Relaxed point defects in IrGa (Pm-3m)

Each is one defect in a periodic cell, named by the atoms that it adds and removes. Nearby atoms may have rearranged, and its site needn't be the most stable one. Unless it was free, the lattice is the bulk crystal's, which may come from another functional.

One Ir vacancy (Ga32Ir31), relaxed in r2SCAN:
63
Lattice="6.0525 -6.0525 -6.0525 6.0525 6.0525 -6.0525 6.0525 6.0525 6.0525" pbc="T T T"
Ir 9.073 0 -9.073
Ga 7.568 -1.523 -7.568
Ga 7.568 1.523 -7.568
Ga 10.59 1.515 -7.575
Ir 6.052 -3.007 -6.052
Ir 6.052 0 -6.052
Ir 9.079 0 -6.052
Ir 6.052 3.007 -6.052
Ir 9.084 3.021 -6.052
Ir 12.105 3.026 -6.052
Ga 4.625 -4.625 -4.625
Ga 4.625 4.625 -4.625
Ga 7.48 4.625 -4.625
Ga 4.537 -1.523 -4.537
Ga 7.568 -1.523 -4.537
Ga 4.537 1.523 -4.537
Ga 7.568 1.523 -4.537
Ga 10.59 1.515 -4.53
Ga 10.582 4.537 -4.537
Ga 13.628 4.537 -4.537
Ir 3.026 -3.026 -3.026
Ir 6.052 -3.021 -3.021
Ir 3.032 0 -3.032
Ir 6.052 0 -3.026
Ir 9.073 0 -3.032
Ir 3.026 3.026 -3.026
Ir 6.052 3.021 -3.021
Ir 9.079 3.026 -3.026
Ir 12.105 3.032 -3.032
Ir 6.052 6.052 -3.007
Ir 9.084 6.052 -3.021
Ir 12.105 6.052 -3.026
Ga 4.53 -1.515 -1.515
Ga 7.575 -1.515 -1.515
Ga 4.53 1.515 -1.515
Ga 7.575 1.515 -1.515
Ga 4.537 4.537 -1.523
Ga 7.568 4.537 -1.523
Ga 10.59 4.53 -1.515
Ga 7.568 7.568 -1.523
Ga 10.59 7.575 -1.515
Ga 1.427 -1.427 -1.427
Ga 1.427 1.427 -1.427
Ga 10.678 1.427 -1.427
Ir 3.045 0 0
Ir 6.052 0 0
Ir 9.06 0 0
Ir 3.032 3.032 0
Ir 6.052 3.026 0
Ir 9.073 3.032 0
Ir 6.052 6.052 0
Ir 9.079 6.052 0
Ir 9.073 9.073 0
Ga 1.427 1.427 1.427
Ga 4.53 1.515 1.515
Ga 7.575 1.515 1.515
Ga 4.537 4.537 1.523
Ga 7.568 4.537 1.523
Ga 7.568 7.568 1.523
Ir 3.026 3.026 3.026
Ir 6.052 3.021 3.021
Ir 6.052 6.052 3.007
Ga 4.625 4.625 4.625
